Relaxed point defects in OAl2Te2 (P-3m1)

Each is one defect in a periodic cell, named by the atoms that it adds and removes. Nearby atoms may have rearranged, and its site needn't be the most stable one. Unless it was free, the lattice is the bulk crystal's, which may come from another functional.

Ge in place of one Al atom (Al19GeO10Te20, charge +1), relaxed in r2SCAN+rVV10:
50
Lattice="-8.187 7.0901 0 -6.1402 -3.5451 -9.3712 -6.1402 -3.5451 9.3712" pbc="T T T"
O -6.134 -3.533 -9.317
Ge -6.139 -3.541 -7.576
Te -10.239 -1.166 -6.463
Te -6.136 -1.16 -6.474
Te -12.26 2.353 -6.484
Te -12.278 -2.358 -2.898
Te -8.185 -2.365 -2.893
Te -4.098 -2.365 -2.893
Te -18.428 1.173 -2.873
Te -14.325 1.183 -2.894
Te -10.239 1.184 -2.898
Te -6.148 1.174 -2.907
Al -14.324 -3.539 -1.696
Al -10.234 -3.541 -1.694
Al -16.366 -0.009 -1.695
Al -12.282 -0.001 -1.68
Al -8.191 -0.004 -1.684
Al -4.099 0 -1.697
Al -14.328 3.543 -1.679
Al -10.236 3.544 -1.695
Al -6.132 3.542 -1.702
O -10.23 -3.56 -0.012
O -14.328 -3.548 -0.013
O -16.374 -0.007 -0.012
O -12.277 0.002 0.002
O -8.191 -0.004 -0.001
O -4.093 0.02 -0.014
O -14.324 3.544 0.003
O -10.22 3.549 -0.013
O -6.141 3.538 -0.019
Al -14.367 -3.52 1.659
Al -10.174 -3.531 1.66
Al -16.325 0.033 1.66
Al -12.263 0.005 1.679
Al -8.183 -0.013 1.677
Al -4.138 0.035 1.659
Al -14.307 3.547 1.679
Al -10.223 3.488 1.66
Al -6.155 3.493 1.653
Te -14.319 -1.181 2.909
Te -10.231 -1.2 2.909
Te -6.127 -1.182 2.907
Te -2.068 -1.19 2.888
Te -16.354 2.363 2.907
Te -12.266 2.368 2.91
Te -8.185 2.351 2.907
Te -8.171 -2.372 6.501
Te -14.324 1.199 6.496
Te -10.228 1.179 6.458
Al -14.325 3.545 7.721

Ge in place of one Al atom (Al19GeO10Te20, charge -1), loosely relaxed in r2SCAN+rVV10:
50
Lattice="-8.187 7.0901 0 -6.1402 -3.5451 -9.3712 -6.1402 -3.5451 9.3712" pbc="T T T"
Ge -5.962 -3.434 -8.157
Al -12.227 0.082 -7.624
Te -10.184 -1.195 -6.5
Te -12.177 2.286 -6.25
Te -6.16 -0.997 -6.184
Te -10.227 1.147 -2.89
Te -12.277 4.709 -2.865
Te -10.271 -5.914 -2.82
Te -12.286 -2.377 -2.843
Te -8.231 -2.402 -2.793
Te -14.368 1.158 -2.809
Te -6.153 1.199 -2.83
Al -12.271 0 -1.652
Al -4.071 0.003 -1.69
Al -10.192 3.533 -1.699
Al -14.306 -3.587 -1.616
Al -10.288 -3.564 -1.554
Al -16.427 -0.012 -1.572
Al -8.195 -0.004 -1.635
Al -14.325 3.538 -1.632
Al -6.176 3.56 -1.616
O -8.707 6.647 -0.369
O -12.228 0.028 0.024
O -8.165 0.014 0.041
O -4.053 0.023 -0.014
O -14.313 3.549 0.045
O -10.163 3.503 -0.022
O -14.224 -3.648 0.06
O -10.354 -3.589 0.123
O -16.512 0.005 0.103
O -6.196 3.659 0.06
Al -6.131 -3.527 1.729
Al -12.236 0.045 1.707
Al -8.136 0.046 1.722
Al -3.964 0.004 1.669
Al -10.15 3.623 1.66
Al -14.219 -3.554 1.752
Al -10.34 -3.532 1.816
Al -16.441 -0.023 1.792
Te -10.053 5.986 2.814
Te -8.198 -4.692 2.917
Te -14.294 -1.131 2.855
Te -10.184 -1.107 2.916
Te -6.065 -1.143 2.884
Te -12.213 2.425 2.88
Te -8.144 2.399 2.915
Te -8.278 -2.301 6.325
Te -14.306 1.033 6.279
Te -10.233 1.177 6.582
Al -14.49 3.407 7.382

Ge in place of one Al atom (Al19GeO10Te20, atomic moments summing to 0.6 μB), loosely relaxed in r2SCAN+rVV10:
50
Lattice="-8.187 7.0901 0 -6.1402 -3.5451 -9.3712 -6.1402 -3.5451 9.3712" pbc="T T T"
Ge -6.143 -3.547 -7.652
Te -10.195 -1.209 -6.491
Te -6.132 -1.049 -6.423
Te -12.167 2.299 -6.425
Te -10.229 -5.906 -2.897
Te -12.281 -2.373 -2.904
Te -8.182 -2.371 -2.891
Te -14.326 1.183 -2.893
Te -10.228 1.188 -2.893
Te -6.133 1.191 -2.884
Te -12.28 4.72 -2.884
Al -14.322 -3.547 -1.678
Al -10.231 -3.544 -1.677
Al -16.374 0.004 -1.675
Al -12.278 -0.003 -1.693
Al -8.182 -0.002 -1.687
Al -4.088 -0.009 -1.675
Al -14.324 3.542 -1.681
Al -10.233 3.545 -1.674
Al -6.136 3.552 -1.672
O -14.315 -3.553 0.002
O -10.238 -3.545 0.003
O -16.383 0.004 0.004
O -12.277 -0.008 -0.013
O -8.182 0.006 -0.008
O -4.079 -0.019 0.004
O -14.322 3.542 -0.001
O -10.231 3.552 0.007
O -6.132 3.56 0.008
Al -14.319 -3.532 1.683
Al -10.228 -3.515 1.684
Al -16.36 0.007 1.685
Al -12.276 -0.007 1.667
Al -8.185 0.018 1.672
Al -4.102 -0.032 1.685
Al -14.329 3.54 1.679
Al -10.248 3.528 1.688
Al -6.109 3.535 1.689
Te -8.202 -4.713 2.869
Te -14.318 -1.173 2.884
Te -10.208 -1.156 2.89
Te -6.169 -1.193 2.884
Te -12.287 2.349 2.873
Te -8.174 2.392 2.882
Te -10.341 5.822 2.955
Te -8.205 -2.355 6.463
Te -14.327 1.163 6.465
Te -10.233 1.186 6.47
Al -6.141 -3.547 7.627
O -6.14 -3.543 9.317

Ge in place of one Al atom (Al19GeO10Te20, charge +1), relaxed in HSE06:
50
Lattice="-8.187 7.0901 0 -6.1402 -3.5451 -9.3712 -6.1402 -3.5451 9.3712" pbc="T T T"
O -6.135 -3.536 -9.316
Ge -6.139 -3.541 -7.583
Te -10.243 -1.165 -6.48
Te -6.136 -1.165 -6.497
Te -12.271 2.355 -6.499
Te -12.274 -2.357 -2.875
Te -8.179 -2.366 -2.878
Te -4.096 -2.363 -2.879
Te -18.427 1.174 -2.858
Te -14.323 1.185 -2.875
Te -10.234 1.183 -2.879
Te -6.142 1.177 -2.882
Al -14.326 -3.544 -1.693
Al -10.233 -3.543 -1.688
Al -16.368 -0.009 -1.691
Al -12.281 0.003 -1.675
Al -8.192 -0.007 -1.679
Al -4.095 0.001 -1.691
Al -14.328 3.543 -1.674
Al -10.239 3.544 -1.691
Al -6.134 3.544 -1.699
O -14.331 -3.556 -0.014
O -10.228 -3.562 -0.01
O -16.38 -0.011 -0.013
O -12.273 0.01 0.003
O -8.193 -0.01 -0.001
O -4.085 0.022 -0.012
O -14.323 3.545 0.003
O -6.139 3.547 -0.02
O -10.223 3.551 -0.014
Al -6.157 3.497 1.648
Al -14.368 -3.521 1.653
Al -10.169 -3.531 1.657
Al -16.327 0.035 1.655
Al -12.26 0.008 1.675
Al -8.181 -0.019 1.672
Al -4.136 0.035 1.655
Al -14.305 3.55 1.674
Al -10.223 3.489 1.654
Te -14.325 -1.185 2.888
Te -10.236 -1.2 2.893
Te -6.127 -1.184 2.892
Te -2.062 -1.189 2.869
Te -8.188 2.348 2.885
Te -16.356 2.362 2.895
Te -12.272 2.369 2.896
Te -8.166 -2.372 6.512
Te -14.326 1.201 6.514
Te -10.225 1.179 6.479
Al -6.141 -3.546 7.725

Ge in place of one Al atom (Al19GeO10Te20, atomic moments summing to 0.6 μB), relaxed in HSE06:
50
Lattice="-8.187 7.0901 0 -6.1402 -3.5451 -9.3712 -6.1402 -3.5451 9.3712" pbc="T T T"
Ge -6.138 -3.542 -7.642
Te -10.221 -1.206 -6.505
Te -6.135 -1.047 -6.442
Te -12.168 2.301 -6.438
Te -10.219 -5.898 -2.889
Te -12.275 -2.368 -2.88
Te -8.178 -2.363 -2.877
Te -14.325 1.185 -2.878
Te -10.226 1.183 -2.88
Te -6.129 1.186 -2.865
Te -12.273 4.723 -2.878
Al -14.326 -3.547 -1.677
Al -10.234 -3.542 -1.676
Al -16.374 0.001 -1.677
Al -12.278 -0.003 -1.687
Al -8.186 -0.001 -1.682
Al -4.091 -0.008 -1.673
Al -14.326 3.542 -1.675
Al -10.233 3.539 -1.675
Al -6.133 3.548 -1.671
O -14.322 -3.555 -0.002
O -10.237 -3.537 -0.001
O -16.383 0.002 -0.001
O -12.273 -0.004 -0.012
O -8.186 0.002 -0.007
O -4.078 -0.015 0.002
O -14.323 3.543 -0.001
O -10.229 3.545 0
O -6.125 3.562 0.004
Al -14.327 -3.528 1.675
Al -10.225 -3.507 1.676
Al -6.142 -3.547 1.675
Al -16.353 0.007 1.675
Al -12.275 -0.006 1.663
Al -8.184 0.014 1.668
Al -4.104 -0.025 1.679
Al -10.244 3.521 1.676
Al -6.107 3.532 1.68
Te -8.192 -4.72 2.866
Te -14.32 -1.178 2.866
Te -10.224 -1.155 2.872
Te -6.162 -1.19 2.869
Te -12.299 2.343 2.868
Te -8.183 2.369 2.861
Te -10.342 5.829 2.947
Te -8.191 -2.357 6.48
Te -14.321 1.168 6.487
Te -10.228 1.183 6.497
Al -6.144 -3.548 7.645
O -6.143 -3.546 9.332

Ge in place of one Al atom (Al19GeO10Te20, charge -1), relaxed in HSE06:
50
Lattice="-8.187 7.0901 0 -6.1402 -3.5451 -9.3712 -6.1402 -3.5451 9.3712" pbc="T T T"
Ge -5.979 -3.438 -8.139
Te -10.19 -1.192 -6.512
Te -12.182 2.285 -6.285
Te -6.164 -0.991 -6.206
Te -10.231 1.151 -2.874
Te -12.275 4.71 -2.852
Te -10.267 -5.916 -2.801
Te -12.278 -2.375 -2.822
Te -8.223 -2.399 -2.777
Te -14.369 1.161 -2.793
Te -6.151 1.188 -2.816
Al -4.075 -0.001 -1.683
Al -10.198 3.533 -1.697
Al -14.309 -3.586 -1.613
Al -16.424 -0.013 -1.569
Al -12.275 0.004 -1.647
Al -8.2 -0.005 -1.631
Al -14.326 3.538 -1.626
Al -6.172 3.55 -1.62
Al -10.283 -3.565 -1.55
O -8.7 6.656 -0.362
O -12.229 0.033 0.024
O -8.168 0.009 0.041
O -4.051 0.024 -0.012
O -14.314 3.548 0.046
O -10.166 3.503 -0.024
O -14.227 -3.651 0.058
O -10.343 -3.582 0.124
O -16.5 0.003 0.102
O -6.191 3.655 0.051
Al -14.223 -3.55 1.746
Al -6.131 -3.526 1.725
Al -12.234 0.049 1.704
Al -8.135 0.042 1.718
Al -3.964 0.004 1.667
Al -10.153 3.626 1.654
Al -6.082 3.622 1.735
Al -10.33 -3.53 1.812
Al -16.432 -0.019 1.787
Te -14.295 -1.133 2.843
Te -10.068 5.982 2.806
Te -8.196 -4.692 2.905
Te -10.188 -1.109 2.902
Te -6.064 -1.145 2.867
Te -12.221 2.427 2.866
Te -8.15 2.398 2.891
Te -8.28 -2.298 6.341
Te -14.302 1.027 6.298
Te -10.228 1.179 6.595
Al -14.487 3.409 7.388
